Relaxed structures: amorphous Si88Al12 oxynitride with 37% N

A learned potential made each cell by melting and quenching, and DFT then relaxed it at 0 K.

A cell of the glass, with its volume free (Al5N23O39Si33), relaxed in r2SCAN+rVV10:
100
Lattice="10.6218 0 0 0 10.6218 0 0 0 10.6218" pbc="T T T"
Si 4.336 9.377 0.003
Si 9.236 2.249 0.127
N 5.719 8.283 0.285
N 7.677 1.92 0.53
N 10.096 5.906 0.864
Si 8.544 6.709 0.967
O 0.239 9.157 1.024
Si 1.64 8.335 1.11
N 3.05 9.332 1.238
O 10.376 2.602 1.301
Si 3.744 4.645 1.381
O 2.14 4.966 1.57
O 4.69 5.95 1.649
O 8.222 8.222 1.563
O 7.414 5.801 1.706
Si 6.63 8.658 1.751
Si 7.518 1.018 1.869
Si 0.854 5.815 2.029
N 6.383 10.278 2.118
O 8.97 0.284 2.23
O 1.484 7.284 2.309
Si 10.304 10.026 2.265
N 1.016 0.463 2.536
N 4.341 3.561 2.48
Si 6.041 6.075 2.574
N 3.85 0.905 2.734
Si 0.427 2.077 2.676
Si 2.632 10.359 2.669
O 6.041 7.686 2.936
O 1.811 2.821 3.106
Si 5.469 0.567 3.231
Si 3.371 2.473 3.247
N 6.719 1.852 3.274
O 0.394 5.327 3.51
O 10.283 8.982 3.484
O 9.934 2.449 3.841
Al 5.673 3.444 3.831
O 6.166 5.105 3.829
N 2.552 9.405 4.132
Si 0.86 9.079 4.586
O 4.211 2.557 4.711
N 5.234 0.059 4.892
Al 7.846 1.834 4.869
Si 0.557 5.837 5.051
N 8.048 0.002 5.198
Al 4.15 9.023 5.181
N 0.756 7.538 5.255
Al 10.443 3.089 5.429
O 0.292 10.325 5.526
O 1.474 2.751 5.737
N 6.379 2.829 5.721
N 6.128 8.438 5.807
N 10.008 4.855 5.852
Si 6.609 10.058 5.859
Si 5.002 1.534 5.998
O 1.944 5.612 5.983
Si 9.483 0.235 6.082
O 9.306 1.913 6.149
O 6.162 5.688 6.439
Si 1.926 7.201 6.466
N 3.496 7.928 6.513
Si 6.848 7.166 6.617
O 3.59 1.397 6.804
Si 6.468 4.105 6.883
Si 2.216 2.227 7.033
N 8.476 7.001 7.011
Si 9.064 5.369 7.142
N 6.011 0.477 7.189
O 7.971 4.233 7.488
O 9.318 10.19 7.525
O 1.123 1.296 7.802
N 1.083 7.766 7.827
Si 4.248 7.46 7.935
O 2.618 3.398 8.087
O 5.384 3.758 8.05
Al 9.854 7.631 8.16
O 3.861 5.947 8.305
O 5.923 7.606 8.261
O 9.907 5.775 8.595
Si 6.027 0.219 8.847
Si 4.678 4.762 9.123
Si 1.849 8.481 9.096
Si 9.073 10.225 9.136
O 3.594 8.437 9.157
O 7.459 10.287 9.347
Si 0.982 0.892 9.364
O 1.615 10.024 9.429
O 9.597 8.74 9.453
Si 2.32 3.448 9.679
N 9.954 0.9 9.835
N 4.769 0.14 9.857
O 9.307 3.653 9.887
O 1.145 4.523 9.852
O 5.849 5.591 9.857
Si 6.373 7.101 9.867
Si 10.249 4.939 10.013
O 7.96 6.874 10.046
O 1.867 1.972 10.207
N 3.744 4.085 10.349
O 1.666 7.496 10.364

A cell of the glass, with its volume free (Al4N22O39Si33), relaxed in r2SCAN+rVV10:
98
Lattice="10.7219 0 0 0 10.7219 0 0 0 10.7219" pbc="T T T"
O 0.932 7.363 0.42
O 3.275 9.256 0.401
Al 9.19 4.866 0.474
Si 1.319 5.783 0.548
Si 4.153 1.691 0.788
O 8.872 3.171 0.934
N 9.801 0.671 1.425
Si 5.419 4.085 1.4
Si 10.049 2.339 1.55
O 5.476 2.465 1.459
O 3.714 4.286 1.516
N 9.326 5.887 1.897
N 2.956 1.54 1.963
Si 3.622 9.159 2.003
O 0.609 3.021 2.122
O 3.629 7.56 2.191
O 5.015 9.89 2.191
O 7.264 0.656 2.444
Al 2.359 3.25 2.358
N 1.538 5.788 2.376
O 6.278 4.876 2.5
Si 8.734 0.187 2.782
Si 10.594 6.149 2.786
O 8.704 9.28 3.024
O 2.571 9.853 3.037
Si 2.888 6.639 3.273
O 6.7 7.399 3.277
Al 5.864 0.113 3.391
Si 2.858 0.716 3.449
Si 5.921 6.031 3.621
N 4.23 5.764 3.92
O 2.8 3.475 3.995
Si 7.545 8.594 4.02
O 10.478 7.009 4.094
N 9.367 1.066 4.244
N 4.323 0.871 4.294
O 1.531 1.139 4.349
O 2.341 7.569 4.494
O 6.511 9.669 4.533
O 6.719 1.597 4.731
Si 3.778 4.378 4.847
N 0.357 9.599 4.87
Si 0.162 0.566 5.019
O 6.557 5.684 5.084
Si 10.111 8.189 5.143
Si 8.211 1.84 5.328
O 8.512 8.177 5.302
Si 5.205 1.718 5.403
N 5.11 3.469 5.523
Si 1.736 8.701 5.505
N 8.19 3.587 5.59
Si 6.591 4.268 5.817
O 2.837 4.943 6.028
N 0.502 7.759 6.416
N 2.928 9.404 6.522
O 0.042 1.133 6.594
N 5.342 0.864 6.9
N 8.204 1.242 6.959
Si 8.7 4.352 7.077
N 9.176 5.985 7.294
Si 3.93 10.679 7.349
O 6.972 4.592 7.45
Si 2.739 5.385 7.543
Si 0.031 6.616 7.496
O 3.53 6.805 7.714
O 2.998 1.231 7.846
Si 9.685 1.62 7.76
Si 6.748 1.117 7.92
N 1.087 5.383 7.948
Si 3.14 8.382 7.934
N 9.707 3.37 8.02
O 3.475 4.14 8.394
N 4.196 9.519 8.601
O 1.256 2.777 8.742
O 6.912 10.462 8.737
Si 2.837 2.536 8.76
Si 8.537 6.586 8.818
O 7.616 7.899 8.755
O 1.782 8.252 8.794
O 6.655 2.421 8.882
Si 0.337 4.106 8.895
O 10.157 7.398 8.997
O 9.714 0.959 9.272
Al 6.744 4.14 9.288
Si 7.22 9.194 9.654
N 8.123 5.303 9.776
Si 0.629 8.266 9.877
Si 4.561 9.718 10.248
N 3.403 2.695 10.311
O 0.28 9.747 10.308
Si 3.768 4.38 10.415
O 2.708 5.617 10.401
O 4.786 0.556 10.547
N 5.439 4.626 10.489
N 0.216 4.721 10.479
O 5.906 8.836 10.513
O 8.47 9.619 10.591
Si 9.698 10.669 10.564

A cell of the glass, with its volume free (Al5N23O39Si33), relaxed in r2SCAN+rVV10:
100
Lattice="10.5772 0 0 0 10.5772 0 0 0 10.5772" pbc="T T T"
Si 8.054 8.969 0.197
N 6.591 8.114 0.253
Si 5.658 3.67 0.514
Al 3.061 7.852 0.495
O 5.988 5.271 0.684
N 2.673 1.169 0.819
O 8.93 3.709 0.818
O 4.133 3.521 0.974
O 9.242 8.171 0.979
O 7.701 10.362 0.977
O 2.331 6.412 1.071
Si 2.723 2.822 1.264
O 1.571 3.955 1.353
O 6.652 2.843 1.484
O 3.537 8.594 2.042
Si 8.192 3.014 2.063
Si 1.993 5.33 2.142
O 8.911 1.573 2.339
Si 8.081 0.183 2.488
Si 2.865 0.707 2.474
Si 9.413 8.08 2.582
O 4.367 0.38 2.902
O 2.793 2.374 2.901
O 3.287 4.778 3.097
O 0.383 8.239 3.084
N 8.983 6.501 3.156
O 8.7 9.426 3.186
N 1.547 0.089 3.267
O 6.258 5.001 3.278
O 0.992 5.739 3.318
O 6.898 0.664 3.446
N 8.394 3.901 3.525
Si 3.95 8.288 3.565
Si 4.728 5.173 3.777
Si 7.698 5.556 3.822
N 4.729 6.802 3.89
Si 5.509 0.173 4.052
Si 1.161 9.231 4.131
O 0.146 2.338 4.225
Si 10.312 6.102 4.26
N 5.375 9.084 4.301
Al 2.836 3.268 4.504
Si 1.039 1.036 4.647
Si 9.481 3.309 4.678
N 2.611 8.495 4.706
O 4.611 3.824 4.856
Si 5.742 7.56 5.107
N 7.314 6.725 5.246
N 5.207 1.253 5.337
N 10.128 4.749 5.312
N 0.273 10.212 5.301
N 2.426 1.665 5.398
O 10.111 7.328 5.372
O 2.175 4.409 5.609
O 8.728 2.561 5.894
Si 5.429 2.816 5.996
Si 3.703 1.02 6.248
Si 8.671 7.421 6.227
Si 3.294 8.481 6.336
N 4.634 7.451 6.376
Si 0.831 4.432 6.459
N 8.514 9.092 6.648
O 6.518 3.765 6.653
O 3.579 10.077 6.733
Si 9.986 10.028 6.772
N 0.474 2.972 7.344
N 4.372 2.269 7.366
Si 9.365 2.405 7.384
O 9.524 0.816 7.513
O 0.874 5.634 7.522
O 8.979 6.557 7.603
O 2.413 7.952 7.59
O 4.272 5.092 7.92
O 0.464 9.525 7.86
O 6.902 0.553 7.993
Al 4.987 6.763 8.006
Si 7.447 9.571 7.97
N 6.13 8.566 8.175
Al 6.933 4.154 8.325
Si 4.09 3.628 8.474
Si 10.313 6.214 8.507
N 8.52 3.258 8.613
Si 1.357 2.457 8.744
Si 1.4 8.576 8.721
O 2.129 1.014 8.793
Al 5.545 1.263 8.769
O 6.515 5.866 8.874
O 2.622 3.446 9.161
O 0.423 7.426 9.285
O 8.464 9.384 9.282
N 5.587 3.154 9.417
Si 5.374 8.904 9.627
O 9.984 5.19 9.695
N 4.632 10.503 9.727
N 4.461 7.355 9.841
O 0.239 2.588 9.923
Si 9.561 3.651 9.92
Si 2.913 0.151 9.995
N 2.211 9.187 10.081
Si 6.007 6.596 10.329

A cell of the glass, with its volume free (Al4N24O40Si35), relaxed in r2SCAN+rVV10:
103
Lattice="10.9542 0 0 0 10.9542 0 0 0 10.9542" pbc="T T T"
O 3.908 2.046 0.193
O 6.992 2.065 0.391
O 1.512 3.05 0.382
Si 0.413 1.717 0.462
Si 1.376 4.776 0.475
N 3.034 5.052 0.508
N 1.46 9.461 0.473
O 10.1 2.693 0.699
Si 6.343 3.687 0.658
Si 4.5 7.82 0.672
O 9.835 6.229 0.934
Al 8.81 10.295 0.865
N 5.919 8.706 1.143
Si 8.576 2.388 1.174
N 7.968 3.977 1.217
Si 2.759 2.182 1.321
N 1.54 1.017 1.525
O 7.307 6.52 1.475
Si 8.55 5.505 1.641
O 8.73 0.895 1.728
Si 1.425 10.311 1.934
O 5.479 3.909 1.961
N 1.154 5.522 2.032
N 3.494 7.385 2.024
Si 2.933 5.743 2.134
Si 7.072 8 2.129
O 8.492 9.039 2.151
O 10.753 10.231 2.311
Si 10.625 6.31 2.409
O 3.255 2.652 2.739
O 10.738 7.82 3.018
N 2.659 9.901 3.123
N 9.247 5.612 3.205
Si 9.875 9.175 3.196
Si 4.643 3.498 3.323
O 3.695 4.955 3.296
O 5.448 1.906 3.456
Si 3.232 8.277 3.46
N 6.973 7.701 3.817
O 2.213 7.346 4.33
Si 2.656 0.135 4.4
Al 7.997 6.24 4.353
O 6.168 10.375 4.385
O 4.459 8.483 4.468
N 1.204 0.726 4.557
Si 5.538 0.903 4.718
O 9.816 1.786 4.673
N 9.632 9.913 4.679
O 7.9 3.754 4.845
O 5.303 3.983 4.824
Si 6.015 8.777 4.763
Si 10.669 0.416 5.092
N 3.907 0.764 5.357
Si 9.307 3.097 5.484
O 0.036 6.959 5.649
Si 6.525 3.431 5.743
O 10.298 4.357 5.775
Si 1.63 7.23 5.848
N 6.423 1.702 5.93
O 8.449 6.197 5.976
Si 9.977 5.893 6.328
O 6.275 8.461 6.326
Si 9.338 9.742 6.407
O 2.789 3.163 6.528
O 1.837 8.74 6.486
O 2.205 5.907 6.624
N 10.727 10.657 6.755
Si 3.279 1.603 6.856
N 8.848 2.383 6.942
N 7.895 10.519 6.969
Si 7.594 1.183 7.067
O 8.859 8.379 7.183
O 2.243 0.407 7.276
N 6.665 4.016 7.375
Si 1.26 10.052 7.363
Si 2.431 4.501 7.485
Si 7.303 8.967 7.482
O 10.271 5.981 7.922
O 0.98 3.987 8.114
N 4.277 1.951 8.234
Si 8.052 3.288 8.16
Al 5.16 3.641 8.416
N 3.667 4.782 8.636
N 7.359 1.769 8.744
Si 10.677 4.726 8.836
O 6.633 8.832 8.9
N 1.201 9.43 8.963
O 9.225 3.963 9.085
Si 4.016 1.226 9.714
O 2.809 0.226 9.829
O 5.389 0.321 10.012
Si 6.889 0.981 10.098
Si 2.572 9.585 10.115
N 5.592 4.056 10.19
O 0.382 5.138 10.249
Si 4.233 5.158 10.221
O 10.913 0.632 10.322
Al 5.88 9.452 10.345
Si 0.21 9.888 10.28
N 4.037 8.89 10.383
O 9.737 9.356 10.685
O 7.487 10.567 10.692
O 4.95 6.515 10.758

A cell of the glass, with its volume free (Al5N23O39Si33), relaxed in r2SCAN+rVV10:
100
Lattice="10.6756 0 0 0 10.6756 0 0 0 10.6756" pbc="T T T"
O 5.021 8.639 0.115
Si 3.05 2.137 0.37
O 6.057 2.91 0.528
N 8.598 3.8 0.468
N 10.021 10.47 0.561
Si 7.607 2.465 0.654
O 2.444 3.625 0.66
Si 6.414 9.064 0.922
Si 0.63 0.868 1.015
O 6.037 0.027 1.13
Si 1.637 4.909 1.227
Al 9.753 6.432 1.478
O 10.649 7.884 1.586
O 0.046 4.874 1.67
O 4.894 6.333 1.674
O 2.706 8.142 1.7
N 3.758 1.798 1.913
Si 10.365 9.389 1.856
N 0.203 2.134 2.006
Al 9.585 3.455 1.994
Si 4.979 0.599 2.203
O 8.073 2.04 2.202
N 1.273 10.342 2.156
Si 3.477 6.856 2.302
N 6.687 8.346 2.395
N 2.359 5.66 2.599
Si 2.664 9.412 2.688
O 4.124 10.025 2.758
O 8.798 6.31 2.91
Si 5.7 7.156 2.907
O 5.781 1.393 3.353
Si 3.578 2.586 3.514
N 9.89 9.731 3.485
Si 0.574 2.492 3.623
Si 7.299 1.841 3.707
O 4.209 7.395 3.69
N 2.009 3.304 3.77
O 9.937 3.455 3.902
Si 0.73 10.368 3.874
N 4.298 4.079 4.049
O 6.462 6.166 4.037
Si 2.718 4.837 4.097
O 1.982 9.363 4.216
Si 8.072 6.72 4.276
N 7.32 3.356 4.357
O 7.886 0.497 4.458
O 0.708 1.144 4.569
O 3.576 1.299 4.621
Al 5.94 4.442 4.783
Si 8.746 9.815 4.767
N 8.199 8.236 5.178
Al 8.802 3.988 5.25
N 8.62 5.8 5.613
N 2.187 5.546 5.671
O 10.613 7.484 6.122
O 9.7 10.256 6.075
Si 3.583 1.485 6.208
O 0.383 3.78 6.443
O 2.903 2.896 6.486
O 6.019 4.43 6.541
Si 1.414 6.932 6.497
Si 8.995 7.254 6.458
O 2.363 8.28 6.547
Si 1.948 4.155 6.716
O 5.045 1.396 6.921
N 8.569 3.179 6.924
Si 10.077 0.078 7.55
N 2.937 0.379 7.538
Si 7.127 3.811 7.548
Si 10.075 3.187 7.655
Si 2.313 9.376 7.711
N 0.018 1.615 7.918
O 8.544 7.606 8.029
O 1.155 6.571 8.07
O 0.796 9.909 8.122
O 2.127 4.308 8.333
Si 4.549 0.791 8.378
O 5.133 7.184 8.488
O 6.404 2.703 8.564
O 5.262 10.039 8.644
O 8.952 10.34 8.592
Al 1.515 1.025 8.702
N 7.449 5.041 8.72
N 10.254 4.353 8.945
O 3.065 8.793 9.011
Si 1.032 5.299 9.072
Si 6.015 5.931 9.199
Si 4.678 8.586 9.234
N 4.152 1.971 9.642
O 4.954 4.743 9.606
Si 5.396 3.172 9.736
Si 8.198 7.551 9.707
Si 8.835 4.883 9.821
Si 8.664 10.486 10.183
O 7.937 1.237 10.34
O 6.782 6.86 10.266
N 9.278 6.439 10.394
N 1.771 1.156 10.477
O 1.555 5.804 10.531
N 7.796 9.067 10.496

A cell of the glass, with its volume free (Al5N23O39Si33), relaxed in r2SCAN+rVV10:
100
Lattice="10.8134 0 0 0 10.8134 0 0 0 10.8134" pbc="T T T"
N 9.257 1.035 0.038
O 6.633 4.725 0.012
Si 9.319 7.818 0.047
Si 7.432 3.324 0.103
O 10.727 7.033 0.109
O 1.759 5.128 0.632
Si 1.44 6.667 0.571
Si 5.795 5.902 0.654
Al 1.947 3.397 0.969
O 0.333 2.764 1.097
Al 7.963 0.896 1.34
O 4.596 5.169 1.46
N 7.192 2.529 1.582
N 8.871 8.252 1.681
O 6.693 10.515 1.682
O 6.683 6.658 1.767
O 0.473 9.754 1.854
O 1.571 7.294 2.077
O 2.573 2.648 2.423
Si 9.785 9.476 2.524
Si 7.8 7.376 2.675
Si 1.14 8.6 2.877
Si 4.779 5.456 3.015
N 8.78 -0.001 3.076
Si 6.978 10.167 3.216
Al 6.538 2.718 3.252
O 4.456 7.006 3.258
O 6.201 4.795 3.614
O 8.382 6.133 3.629
Si 3.399 2.899 3.706
N 7.029 8.534 3.695
O 10.497 8.615 3.741
O 4.909 2.362 3.793
O 3.729 4.558 3.821
N 2.237 8.694 4.167
O 6.015 0.106 4.3
O 10.716 1.786 4.265
Si 9.22 1.127 4.388
N 7.908 2.217 4.474
Si 3.48 7.527 4.461
Si 7.299 5.497 4.672
O 2.566 6.245 4.878
N 2.354 3.169 5.091
O 10.697 4.224 5.196
Si 0.698 2.768 5.313
Si 6.382 8.238 5.275
Si 2.927 4.767 5.496
O 6.924 6.743 5.612
N 4.697 8.037 5.553
Si 1.225 8.484 5.582
O 9.193 0.346 5.834
O 7.339 4.323 5.79
N 0.12 7.186 5.845
Si 5.78 0.127 5.968
O 0.61 9.915 6.018
Si 7.573 2.567 6.112
Si 10.795 5.502 6.155
O 4.325 4.875 6.322
N 6.802 9.564 6.263
N 4.238 10.5 6.607
N 6.397 1.528 6.809
O 0.54 2.18 6.788
O 1.621 5.239 6.831
N 2.403 8.128 6.78
Si 3.932 8.857 6.835
Si 10.12 10.301 6.881
O 8.514 3.012 7.344
N 9.479 5.766 7.26
Si 10.102 7.373 7.384
N 9.25 8.85 7.365
Al 8.015 4.707 7.523
Si 2.041 6.7 7.671
Si 7.624 9.353 7.721
Si 4.727 5.027 7.923
N 6.419 5.457 8.207
Al 3.737 0.056 8.34
Si 0.79 1.598 8.298
O 6.785 8.139 8.342
N 10.491 0.251 8.355
N 3.537 6.27 8.425
O 0.634 7.154 8.406
O 4.321 3.594 8.517
N 2.433 1.298 8.591
Si 6.503 1.282 8.639
O 4.027 8.905 8.624
N 7.68 10.757 8.716
N 4.933 1.049 9.229
Si 6.769 6.807 9.213
Si 3.7 2.295 9.334
O 0.158 2.673 9.33
O 7.044 2.516 9.545
Si 3.893 7.47 9.593
Si 9.251 10.772 9.55
O 8.193 6.89 10.077
O 9.447 9.24 10.12
N 5.393 7.027 10.278
O 2.603 7.559 10.566
Si 10.128 2.556 10.723
O 3.175 2.866 10.701
O 8.991 3.737 10.684
